Relaxed structures from a DFT study of the reaction O-H* + Mo(NtBu)2(NMe2)2 → O-Mo(NtBu)2(NMe2)* + HNMe2 (first ligand exchange) on hydroxylated α-Al2O3(0001), with 15.3 bridging OH per nm²

They can include metastable forms and reference structures, such as a clean host or a free molecule. Learned potentials proposed many of the starting structures, and made any amorphous part.

A molecule (C12H30MoN4), relaxed in r2SCAN+rVV10:
47
C12H30MoN4
Mo -0.027 -0.789 -0.111
C 0.537 1.441 2.986
C 1.58 0.934 1.984
C 2.745 0.271 2.73
C 2.1 2.094 1.129
N 0.966 -0.053 1.136
H 0.153 0.613 3.584
H -0.3 1.899 2.457
H 0.978 2.182 3.656
H 3.487 -0.099 2.02
H 3.23 0.987 3.397
H 2.385 -0.57 3.323
H 1.274 2.569 0.598
H 2.816 1.728 0.392
H 2.591 2.843 1.755
C -0.433 2.211 -2.503
C -1.505 1.537 -1.64
C -1.922 2.466 -0.496
C -2.726 1.186 -2.499
N -0.965 0.317 -1.101
H 0.444 2.446 -1.897
H -0.123 1.545 -3.31
H -0.817 3.135 -2.94
H -2.659 1.974 0.141
H -1.056 2.721 0.116
H -2.357 3.389 -0.888
H -2.44 0.507 -3.304
H -3.158 2.087 -2.939
H -3.489 0.698 -1.89
C 0.899 -2.027 -2.71
N 1.189 -1.761 -1.317
C 2.474 -2.294 -0.918
H 0.847 -3.107 -2.906
H -0.052 -1.581 -2.995
H 1.686 -1.614 -3.358
H 2.503 -3.388 -1.03
H 2.684 -2.051 0.122
H 3.28 -1.881 -1.542
C -1.045 -2.631 2.062
N -1.306 -1.982 0.795
C -2.616 -2.312 0.275
H -0.074 -2.334 2.452
H -1.055 -3.726 1.958
H -1.814 -2.366 2.802
H -2.8 -1.787 -0.66
H -3.403 -2.034 0.992
H -2.71 -3.391 0.09

A slab (Al49C12H51MoN4O84), relaxed in r2SCAN+rVV10 with the first 35 atoms held:
201
Lattice="12.5758 0 0 -6.2879 10.891 0 0 0 27.5" pbc="T T F"
Al 0.001 0 6
Al 8.085 1.556 6
Al 3.594 3.112 6
Al -0.897 4.668 6
Al 7.187 6.224 6
Al 2.696 7.78 6
Al -1.796 9.335 6
O 11.002 0.59 6.137
O 1.299 1.069 6.137
O 3.871 1.453 6.137
O 6.511 2.146 6.137
O 9.383 2.625 6.137
O -0.621 3.009 6.137
O 2.019 3.702 6.137
O 4.892 4.181 6.137
O 7.464 4.565 6.137
O -2.472 5.258 6.137
O 0.401 5.737 6.137
O 2.972 6.121 6.137
O 5.612 6.814 6.137
O -4.091 7.293 6.137
O -1.519 7.677 6.137
O 1.121 8.369 6.137
O 3.994 8.848 6.137
O 6.565 9.233 6.137
O -3.37 9.925 6.137
O -0.498 10.404 6.137
O 2.074 10.789 6.137
Al 5.391 1.038 7.002
Al 0.899 2.594 7.002
Al 8.984 4.149 7.002
Al 4.492 5.705 7.002
Al 0.001 7.261 7.002
Al -4.491 8.817 7.002
Al 3.594 10.373 7.002
Al 2.695 0.519 7.28
Al 10.78 2.075 7.281
Al 6.289 3.631 7.28
Al 1.797 5.187 7.28
Al -2.694 6.743 7.281
Al 5.39 8.298 7.281
Al 0.9 9.854 7.281
O 4.276 0.065 8.28
O 6.789 0.56 8.28
O 9.598 0.933 8.279
O -0.216 1.62 8.281
O 2.298 2.113 8.274
O 5.107 2.488 8.277
O 7.867 3.177 8.283
O 10.381 3.671 8.279
O 0.614 4.044 8.278
O 3.378 4.733 8.273
O 5.892 5.227 8.276
O 8.699 5.6 8.281
O -1.116 6.289 8.281
O 1.396 6.784 8.276
O 4.209 7.157 8.278
O 6.972 7.846 8.28
O -3.092 8.339 8.278
O -0.284 8.713 8.279
O 2.478 9.4 8.283
O 4.992 9.893 8.28
O -4.774 10.268 8.28
Al 3.595 3.113 9.141
Al 7.186 6.223 9.149
Al -1.795 9.334 9.15
Al 8.088 1.555 9.152
Al -0.899 4.666 9.154
Al 2.695 7.776 9.155
Al -6.287 10.888 9.153
Al 5.389 1.038 9.61
Al 0.894 2.593 9.608
Al 8.98 4.152 9.614
Al 4.49 5.711 9.609
Al -0.002 7.262 9.61
Al -4.494 8.817 9.611
Al 3.591 10.37 9.615
O 2.959 6.337 10.445
O 8.36 0.125 10.464
O 11.186 0.479 10.469
O 1.114 0.966 10.468
O 3.87 1.673 10.459
O 6.688 2.037 10.477
O 9.194 2.523 10.47
O -0.624 3.231 10.462
O 2.207 3.586 10.454
O 4.704 4.079 10.458
O 7.461 4.788 10.47
O -2.286 5.143 10.475
O 0.211 5.632 10.463
O 5.804 6.704 10.462
O 8.305 7.187 10.465
O -1.519 7.9 10.466
O 1.302 8.255 10.472
O 3.804 8.74 10.473
O 6.565 9.458 10.466
O -3.186 9.811 10.47
O -0.684 10.299 10.466
Al 2.698 0.515 11.384
Al 10.78 2.075 11.384
Al 6.279 3.633 11.393
Al 1.797 5.184 11.369
Al -2.688 6.737 11.387
Al 5.391 8.301 11.402
Al 0.902 9.854 11.384
Al 12.558 0.022 11.726
Al 8.059 1.584 11.724
Al 3.565 3.122 11.701
Al -0.901 4.686 11.733
Al 7.171 6.249 11.715
Al 2.673 7.795 11.733
Al -1.816 9.353 11.72
O 0.649 4.211 12.548
O 4.219 7.371 12.539
O 6.936 0.447 12.609
H 4.834 0.599 12.642
O 9.601 1.111 12.572
O -0.417 1.549 12.626
O 2.457 1.994 12.615
H 0.332 2.17 12.626
O 5.095 2.686 12.582
O 7.656 3.108 12.636
O -2.036 3.559 12.616
O 3.183 4.652 12.614
O 6.025 5.133 12.61
H 3.973 5.216 12.587
O 8.704 5.767 12.575
O -1.314 6.209 12.636
O 1.556 6.659 12.615
O 6.779 7.773 12.622
O -2.936 8.22 12.615
H 7.529 8.392 12.64
O -0.277 8.881 12.576
O 2.264 9.327 12.626
O 5.138 9.796 12.603
H 3.031 9.924 12.645
O -4.763 10.436 12.572
O -2.211 10.878 12.629
H 8.408 3.724 12.652
H -0.558 6.82 12.656
H 7.341 0.153 13.429
H 2.914 1.715 13.414
H -1.639 3.262 13.438
H 6.405 4.817 13.434
H 1.947 6.318 13.424
H 4.389 6.983 13.403
H -2.522 7.93 13.431
H 5.47 9.466 13.44
H 9.765 1.377 13.476
H 5.128 3.021 13.482
H 0.941 4.372 13.457
H 8.859 6.055 13.474
H -0.119 9.176 13.472
H -4.603 10.719 13.472
H 6.352 1.955 14.816
H 0.011 2.88 14.891
H 5.998 7.416 14.893
H 3.741 8.531 14.906
H 4.895 0.97 14.989
H -0.486 5.311 15.047
H 1.666 2.337 15.149
N 4.141 6.505 15.331
N 1.387 4.405 15.387
H 6.093 5.731 15.417
C 5.689 1.478 15.54
C 0.908 3.032 15.504
H 2.354 7.628 15.458
C 5.57 6.673 15.578
C 3.43 7.747 15.607
N 4.321 3.473 15.794
C 0.34 5.343 15.771
H 0.714 6.37 15.773
Mo 3.235 4.855 16.003
H 6.264 0.725 16.088
C 5.117 2.499 16.529
H 0.653 2.785 16.545
H 6.925 3.692 16.496
H 5.758 6.995 16.614
H 3.605 8.095 16.636
H -0.056 5.121 16.774
H 3.408 1.272 17.046
C 6.269 3.224 17.233
C 4.228 1.787 17.551
N 3.012 5.169 17.703
H 6.864 2.517 17.817
H 5.884 3.997 17.899
H 4.806 1.05 18.115
H 3.802 2.51 18.248
H 1.388 7 18.709
H 0.775 4.562 19.045
H 3.054 7.533 18.985
C 2.781 5.384 19.104
C 2.288 6.824 19.301
H 2.027 3.371 19.421
H 4.86 5.837 19.515
C 1.707 4.4 19.588
H 4.427 4.142 19.789
C 4.08 5.171 19.888
H 2.056 7.005 20.353
H 1.52 4.539 20.655
H 3.92 5.381 20.948

A slab (Al49C12H51MoN4O84), relaxed in r2SCAN+rVV10 with the first 35 atoms held:
201
Lattice="12.5758 0 0 -6.2879 10.891 0 0 0 27.5" pbc="T T F"
Al 0.001 0 6
Al 8.085 1.556 6
Al 3.594 3.112 6
Al -0.897 4.668 6
Al 7.187 6.224 6
Al 2.696 7.78 6
Al -1.796 9.335 6
O 11.002 0.59 6.137
O 1.299 1.069 6.137
O 3.871 1.453 6.137
O 6.511 2.146 6.137
O 9.383 2.625 6.137
O -0.621 3.009 6.137
O 2.019 3.702 6.137
O 4.892 4.181 6.137
O 7.464 4.565 6.137
O -2.472 5.258 6.137
O 0.401 5.737 6.137
O 2.972 6.121 6.137
O 5.612 6.814 6.137
O -4.091 7.293 6.137
O -1.519 7.677 6.137
O 1.121 8.369 6.137
O 3.994 8.848 6.137
O 6.565 9.233 6.137
O -3.37 9.925 6.137
O -0.498 10.404 6.137
O 2.074 10.789 6.137
Al 5.391 1.038 7.002
Al 0.899 2.594 7.002
Al 8.984 4.149 7.002
Al 4.492 5.705 7.002
Al 0.001 7.261 7.002
Al -4.491 8.817 7.002
Al 3.594 10.373 7.002
Al 2.695 0.519 7.279
Al 10.78 2.075 7.281
Al 6.289 3.631 7.28
Al 1.797 5.187 7.28
Al -2.694 6.743 7.281
Al 5.39 8.298 7.281
Al 0.9 9.854 7.282
O 4.276 0.065 8.28
O 6.789 0.561 8.282
O 9.597 0.933 8.28
O -0.217 1.62 8.279
O 2.298 2.113 8.274
O 5.108 2.489 8.277
O 7.867 3.177 8.284
O 10.381 3.671 8.279
O 0.613 4.044 8.277
O 3.378 4.733 8.274
O 5.892 5.226 8.276
O 8.699 5.6 8.281
O -1.116 6.289 8.281
O 1.397 6.784 8.277
O 4.208 7.157 8.279
O 6.972 7.845 8.279
O -3.091 8.339 8.278
O -0.283 8.713 8.279
O 2.477 9.4 8.283
O 4.991 9.894 8.278
O -4.774 10.267 8.278
Al 3.595 3.113 9.142
Al 7.186 6.221 9.15
Al 8.088 1.555 9.154
Al -0.898 4.666 9.151
Al 2.695 7.777 9.157
Al -1.794 9.334 9.15
Al 6.288 10.888 9.15
Al 5.39 1.039 9.61
Al 0.895 2.593 9.607
Al 8.98 4.151 9.614
Al 4.489 5.71 9.611
Al 0 7.261 9.611
Al -4.495 8.816 9.61
Al 3.59 10.37 9.614
O 2.959 6.34 10.449
O 8.359 0.125 10.467
O 11.183 0.478 10.47
O 1.11 0.962 10.459
O 3.874 1.676 10.459
O 6.687 2.037 10.482
O 9.195 2.522 10.471
O -0.623 3.231 10.463
O 2.206 3.589 10.452
O 4.707 4.08 10.461
O 7.463 4.788 10.471
O -2.287 5.143 10.473
O 0.212 5.63 10.465
O 5.805 6.701 10.461
O 8.306 7.188 10.465
O -1.517 7.901 10.467
O 1.301 8.255 10.475
O 3.803 8.741 10.468
O 6.563 9.455 10.462
O -3.186 9.812 10.468
O -0.684 10.301 10.468
Al 2.694 0.517 11.374
Al 10.78 2.072 11.388
Al 6.282 3.633 11.399
Al 1.8 5.187 11.378
Al -2.688 6.74 11.384
Al 5.386 8.294 11.394
Al 0.902 9.851 11.387
Al 12.556 0.019 11.72
Al 8.059 1.581 11.727
Al 3.567 3.129 11.702
Al -0.909 4.684 11.724
Al 7.171 6.247 11.717
Al 2.676 7.79 11.738
Al -1.818 9.359 11.722
O 4.226 7.33 12.53
O 6.936 0.446 12.618
O 9.6 1.106 12.577
O -0.417 1.542 12.628
O 2.434 1.995 12.579
H 0.336 2.158 12.636
O 5.09 2.695 12.607
O 7.662 3.105 12.637
O -2.032 3.555 12.621
H 8.416 3.719 12.648
O 0.64 4.204 12.554
O 3.17 4.651 12.612
O 6.045 5.127 12.625
H 3.927 5.262 12.616
O 8.711 5.769 12.573
O -1.31 6.21 12.629
O 1.549 6.66 12.618
H -0.551 6.82 12.638
O 6.781 7.774 12.619
O -2.934 8.221 12.618
H 7.532 8.392 12.625
O -0.281 8.886 12.582
O 2.266 9.324 12.627
O 5.142 9.786 12.603
O -4.764 10.431 12.564
O -2.219 10.883 12.63
H 4.824 0.605 12.657
H 3.03 9.925 12.65
H 7.353 0.154 13.433
H 2.846 1.702 13.394
H -1.617 3.258 13.435
H 6.459 4.814 13.435
H -2.51 7.929 13.429
H 5.524 9.46 13.42
H 9.759 1.386 13.478
H 5.114 3.133 13.464
H 0.876 4.412 13.459
H 8.874 6.054 13.472
H 1.886 6.361 13.471
H 4.402 7.205 13.475
H -0.134 9.203 13.473
H -4.599 10.703 13.466
H -0.606 5.007 14.708
H 4.162 9.123 14.925
H 4.041 1.713 14.969
H 0.178 7.315 15.035
H 6.315 7.855 14.969
H 2.586 2.746 15.108
H 2.663 8.226 15.104
H 6.234 2.695 15.43
N 4.404 7.079 15.393
C 3.668 8.335 15.507
C 3.542 2.492 15.565
N 4.381 3.677 15.651
C -0.433 4.718 15.746
C 5.807 7.261 15.738
H -0.05 3.696 15.791
H 6.326 6.298 15.767
N 1.874 5.485 15.882
C 0.11 7.131 16.11
C 5.704 3.336 16.15
Mo 3.614 5.428 16.193
H 6.313 4.23 16.3
H -1.4 4.747 16.256
C 0.54 5.693 16.424
H -0.924 7.292 16.425
H 3.353 2.061 16.56
H 0.75 7.845 16.634
H 3.608 8.674 16.552
H 5.923 7.743 16.72
H 5.65 2.802 17.111
C 0.54 5.458 17.933
N 3.968 5.592 17.894
H 0.829 4.429 18.158
H -0.456 5.64 18.343
H 1.25 6.127 18.419
H 6.343 6.284 18.879
H 6.085 4.554 19.152
H 4.429 7.908 19.155
C 4.28 5.75 19.287
C 5.791 5.554 19.473
H 2.815 7.326 19.588
C 3.883 7.162 19.735
H 3.775 3.697 19.757
H 2.445 4.837 20.007
C 3.521 4.699 20.106
H 6.065 5.679 20.523
H 4.114 7.305 20.793
H 3.788 4.78 21.162

A slab (Al49C12H51MoN4O84), relaxed in r2SCAN+rVV10 with the first 35 atoms held:
201
Lattice="12.5758 0 0 -6.2879 10.891 0 0 0 27.5" pbc="T T F"
Al 0.001 0 6
Al 8.085 1.556 6
Al 3.594 3.112 6
Al -0.897 4.668 6
Al 7.187 6.224 6
Al 2.696 7.78 6
Al -1.796 9.335 6
O 11.002 0.59 6.137
O 1.299 1.069 6.137
O 3.871 1.453 6.137
O 6.511 2.146 6.137
O 9.383 2.625 6.137
O -0.621 3.009 6.137
O 2.019 3.702 6.137
O 4.892 4.181 6.137
O 7.464 4.565 6.137
O -2.472 5.258 6.137
O 0.401 5.737 6.137
O 2.972 6.121 6.137
O 5.612 6.814 6.137
O -4.091 7.293 6.137
O -1.519 7.677 6.137
O 1.121 8.369 6.137
O 3.994 8.848 6.137
O 6.565 9.233 6.137
O -3.37 9.925 6.137
O -0.498 10.404 6.137
O 2.074 10.789 6.137
Al 5.391 1.038 7.002
Al 0.899 2.594 7.002
Al 8.984 4.149 7.002
Al 4.492 5.705 7.002
Al 0.001 7.261 7.002
Al -4.491 8.817 7.002
Al 3.594 10.373 7.002
Al 2.696 0.519 7.281
Al 10.78 2.075 7.281
Al 6.288 3.631 7.281
Al 1.797 5.186 7.28
Al -2.694 6.743 7.281
Al 5.391 8.299 7.28
Al 0.899 9.854 7.281
O 4.276 0.065 8.281
O 6.788 0.56 8.28
O 9.597 0.933 8.28
O -0.217 1.622 8.28
O 2.298 2.114 8.276
O 5.106 2.488 8.279
O 7.868 3.176 8.282
O 10.381 3.67 8.28
O 0.613 4.045 8.276
O 3.379 4.735 8.276
O 5.891 5.227 8.277
O 8.7 5.6 8.279
O -1.114 6.288 8.281
O 1.399 6.783 8.279
O 4.209 7.157 8.279
O 6.971 7.844 8.281
O -3.092 8.338 8.278
O -0.283 8.712 8.279
O 2.478 9.401 8.28
O 4.993 9.895 8.277
O -4.774 10.267 8.278
Al 0.003 0 9.149
Al 3.593 3.113 9.147
Al 7.188 6.222 9.149
Al 8.085 1.554 9.152
Al -0.896 4.665 9.152
Al 2.697 7.778 9.15
Al -1.795 9.334 9.151
Al 5.383 1.037 9.613
Al 0.899 2.593 9.612
Al 8.981 4.149 9.611
Al 4.489 5.705 9.61
Al -0.001 7.26 9.611
Al -4.491 8.82 9.612
Al 3.59 10.374 9.61
O 2.205 3.602 10.448
O 8.36 0.121 10.467
O 11.183 0.476 10.468
O 1.109 0.958 10.459
O 3.867 1.676 10.465
O 6.689 2.032 10.476
O 9.195 2.521 10.469
O -0.62 3.233 10.466
O 4.705 4.076 10.461
O 7.463 4.787 10.463
O -2.289 5.143 10.471
O 0.213 5.63 10.467
O 2.973 6.345 10.462
O 5.797 6.7 10.468
O 8.299 7.188 10.466
O -1.52 7.9 10.463
O 1.305 8.257 10.469
O 3.806 8.746 10.464
O 6.563 9.453 10.464
O -3.186 9.813 10.47
O -0.682 10.299 10.466
Al 2.695 0.522 11.405
Al 10.78 2.073 11.383
Al 6.281 3.626 11.386
Al 1.8 5.182 11.387
Al -2.693 6.741 11.381
Al 5.39 8.296 11.38
Al 0.9 9.852 11.388
Al 12.554 0.019 11.717
Al 8.06 1.576 11.726
Al 3.565 3.123 11.713
Al -0.914 4.687 11.727
Al 7.167 6.241 11.717
Al 2.673 7.794 11.72
Al -1.817 9.359 11.72
O 6.943 0.439 12.617
O 9.605 1.101 12.572
O -0.419 1.545 12.62
O 2.413 2.01 12.555
H 0.343 2.153 12.612
O 5.1 2.671 12.591
O 7.665 3.1 12.634
O -2.039 3.555 12.619
H 8.421 3.712 12.644
O 0.623 4.22 12.584
O 3.167 4.641 12.629
O 6.045 5.106 12.605
O 8.707 5.768 12.572
O -1.318 6.216 12.621
O 1.553 6.661 12.602
H -0.565 6.833 12.62
O 4.217 7.329 12.563
O 6.765 7.76 12.632
O -2.937 8.221 12.616
O -0.277 8.875 12.57
O 2.275 9.316 12.634
O 5.147 9.777 12.617
O -4.771 10.423 12.566
O -2.224 10.87 12.629
H 4.79 0.623 12.682
H 3.921 5.253 12.669
H 7.518 8.375 12.651
H 3.027 9.931 12.653
H 7.353 0.149 13.435
H -1.614 3.254 13.427
H 6.462 4.775 13.404
H 1.904 6.36 13.445
H -2.515 7.924 13.426
H 5.574 9.482 13.426
H 9.766 1.38 13.472
H 2.57 1.971 13.515
H 5.168 3.044 13.473
H 0.831 4.46 13.491
H 8.865 6.055 13.47
H 4.361 7.646 13.453
H -0.113 9.145 13.473
H -4.568 10.7 13.459
H 5.696 6.268 14.75
H -0.227 6.387 14.774
H 3.354 0.162 15.012
H 0.941 0.743 15.002
H 3.983 6.474 15.158
H 0.476 2.421 15.254
H 1.058 7.494 15.284
N 2.539 2.062 15.429
H 6.787 4.066 15.401
C 4.925 6.046 15.497
C 1.154 1.64 15.597
C 0.24 6.862 15.638
C 3.461 0.978 15.739
H 4.497 1.317 15.65
N 4.765 4.611 15.685
N 1.748 4.991 15.98
H -0.504 7.503 16.121
Mo 3.046 3.822 16.247
C 5.993 3.999 16.158
H -0.865 4.432 16.229
H 5.847 2.939 16.375
H 5.21 6.532 16.442
H 0.925 1.402 16.648
C 0.749 5.819 16.637
H 3.306 0.584 16.755
H 6.36 4.487 17.074
C -0.411 4.927 17.091
H 2.212 7.153 17.516
H -1.18 5.521 17.59
H -0.051 4.162 17.782
C 1.379 6.525 17.84
N 3.215 3.467 17.948
H 0.643 7.156 18.343
H 1.759 5.791 18.55
H 5.128 2.001 19.046
H 3.609 1.1 19.163
C 3.382 3.249 19.358
H 5.151 4.494 19.482
C 4.168 1.947 19.562
H 1.437 2.322 19.578
H 3.641 5.363 19.786
H 1.444 4.058 19.919
C 2.01 3.133 20.031
C 4.169 4.424 19.953
H 4.352 1.775 20.625
H 4.305 4.284 21.027
H 2.126 2.925 21.097

A slab (Al49C12H51MoN4O84), relaxed in r2SCAN+rVV10 with the first 35 atoms held:
201
Lattice="12.5758 0 0 -6.2879 10.891 0 0 0 27.5" pbc="T T F"
Al 0.001 0 6
Al 8.085 1.556 6
Al 3.594 3.112 6
Al -0.897 4.668 6
Al 7.187 6.224 6
Al 2.696 7.78 6
Al -1.796 9.335 6
O 11.002 0.59 6.137
O 1.299 1.069 6.137
O 3.871 1.453 6.137
O 6.511 2.146 6.137
O 9.383 2.625 6.137
O -0.621 3.009 6.137
O 2.019 3.702 6.137
O 4.892 4.181 6.137
O 7.464 4.565 6.137
O -2.472 5.258 6.137
O 0.401 5.737 6.137
O 2.972 6.121 6.137
O 5.612 6.814 6.137
O -4.091 7.293 6.137
O -1.519 7.677 6.137
O 1.121 8.369 6.137
O 3.994 8.848 6.137
O 6.565 9.233 6.137
O -3.37 9.925 6.137
O -0.498 10.404 6.137
O 2.074 10.788 6.137
Al 5.39 1.038 7.002
Al 0.899 2.594 7.002
Al 8.984 4.149 7.002
Al 4.492 5.705 7.002
Al 0.001 7.261 7.002
Al -4.49 8.817 7.002
Al 3.594 10.373 7.002
Al 2.695 0.519 7.282
Al 10.78 2.075 7.281
Al 6.289 3.631 7.281
Al 1.798 5.187 7.281
Al -2.694 6.742 7.28
Al 5.39 8.299 7.281
Al 0.899 9.854 7.28
O 4.275 0.066 8.281
O 6.788 0.56 8.278
O 9.597 0.933 8.279
O -0.215 1.62 8.282
O 2.297 2.114 8.279
O 5.105 2.489 8.28
O 7.868 3.178 8.28
O 10.382 3.671 8.277
O 0.616 4.044 8.278
O 3.377 4.733 8.281
O 5.891 5.227 8.279
O 8.699 5.601 8.279
O -1.114 6.289 8.278
O 1.4 6.784 8.278
O 4.209 7.156 8.28
O 6.97 7.845 8.281
O -3.092 8.339 8.278
O -0.282 8.713 8.277
O 2.479 9.401 8.281
O 4.992 9.894 8.279
O -4.775 10.268 8.28
Al 8.085 1.555 9.15
Al -0.895 4.666 9.148
Al -1.795 9.334 9.148
Al 3.593 3.11 9.153
Al 7.187 6.223 9.151
Al 2.698 7.779 9.151
Al -6.288 10.889 9.153
Al 5.385 1.04 9.612
Al 0.897 2.591 9.613
Al 8.981 4.15 9.61
Al 4.49 5.706 9.612
Al 0 7.262 9.608
Al -4.494 8.819 9.612
Al 3.591 10.374 9.612
O 8.36 0.122 10.463
O 11.185 0.479 10.468
O 1.113 0.96 10.471
O 3.865 1.674 10.468
O 6.694 2.036 10.467
O 9.196 2.522 10.466
O -0.623 3.232 10.46
O 2.203 3.588 10.468
O 4.704 4.076 10.466
O 7.463 4.789 10.465
O -2.287 5.146 10.465
O 0.215 5.634 10.46
O 2.972 6.346 10.464
O 5.796 6.701 10.471
O 8.299 7.188 10.465
O -1.517 7.9 10.458
O 1.305 8.258 10.469
O 3.807 8.744 10.467
O 6.562 9.454 10.465
O -3.188 9.811 10.471
O -0.683 10.3 10.464
Al 2.692 0.513 11.401
Al 10.78 2.073 11.387
Al 6.287 3.631 11.386
Al 1.799 5.186 11.382
Al -2.69 6.74 11.378
Al 5.389 8.298 11.39
Al 0.901 9.854 11.386
Al 12.557 0.018 11.726
Al 8.061 1.578 11.719
Al 3.569 3.127 11.726
Al -0.918 4.686 11.716
Al 7.167 6.245 11.723
Al 2.673 7.802 11.723
Al -1.815 9.356 11.715
O 6.933 0.446 12.605
H 4.827 0.603 12.617
O 9.598 1.107 12.573
O -0.419 1.545 12.622
O 2.44 1.998 12.615
H 0.34 2.153 12.637
O 5.116 2.658 12.56
O 7.661 3.098 12.633
O -2.041 3.557 12.609
O 0.626 4.218 12.555
O 3.17 4.653 12.626
O 6.042 5.114 12.613
O 8.71 5.768 12.568
O -1.315 6.207 12.628
O 1.55 6.668 12.611
H -0.557 6.817 12.645
O 4.214 7.327 12.575
O 6.769 7.769 12.627
O -2.925 8.214 12.604
H 7.51 8.4 12.632
O -0.276 8.88 12.568
O 2.272 9.324 12.629
O 5.132 9.784 12.605
O -4.772 10.432 12.584
O -2.213 10.877 12.623
H 8.416 3.712 12.65
H 3.927 5.264 12.653
H 3.024 9.94 12.652
H 7.319 0.166 13.439
H -1.643 3.27 13.435
H 6.44 4.817 13.435
H 1.951 6.376 13.434
H -2.482 7.91 13.401
H 9.734 1.403 13.474
H 2.783 1.695 13.46
H 5.282 2.892 13.473
H 0.776 4.497 13.457
H 8.883 6.034 13.47
H 4.37 7.604 13.477
H -0.111 9.148 13.471
H 5.499 9.534 13.457
H -4.639 10.628 13.516
H 4.911 0.97 14.756
H -3.929 8.365 14.829
H 11.157 1.502 14.916
H 0.554 3.082 14.896
H 3.476 3.207 14.914
H 6.417 8.556 14.994
H 6.26 1.899 15.443
H -0.549 4.394 15.399
H 10.058 2.785 15.509
H -2.805 9.516 15.578
C 5.382 1.292 15.685
H 4.875 4.002 15.654
C -3.725 8.951 15.733
C 10.759 1.998 15.806
C 0.117 3.599 15.753
C 3.992 3.388 15.858
C 6.458 9.173 15.903
H 5.643 9.899 15.897
N -4.836 9.856 15.974
H 5.717 0.4 16.222
H 0.925 4.05 16.332
H 10.219 1.265 16.409
H 3.322 3.963 16.498
C 4.393 2.083 16.552
C -0.648 2.589 16.609
H -3.573 8.247 16.567
N 3.239 1.255 16.778
H 6.301 8.494 16.756
N 0.219 1.5 16.966
Mo 1.678 0.535 17.155
H -1.831 4.083 17.643
H 5.927 3.02 17.768
C 5.035 2.404 17.909
C -1.164 3.253 17.89
H 5.327 1.485 18.42
H 10.86 2.534 18.497
H 4.331 2.945 18.543
H -0.329 3.636 18.478
H -2.508 10.404 18.978
N -4.555 10.864 19.034
H 12.294 0.363 19.452
C -3.331 10.446 19.69
C 0.619 0.027 19.96
H -3.45 9.45 20.137
H 6.714 9.929 20.397
H 3.229 0.25 20.497
H 0.833 0.716 20.791
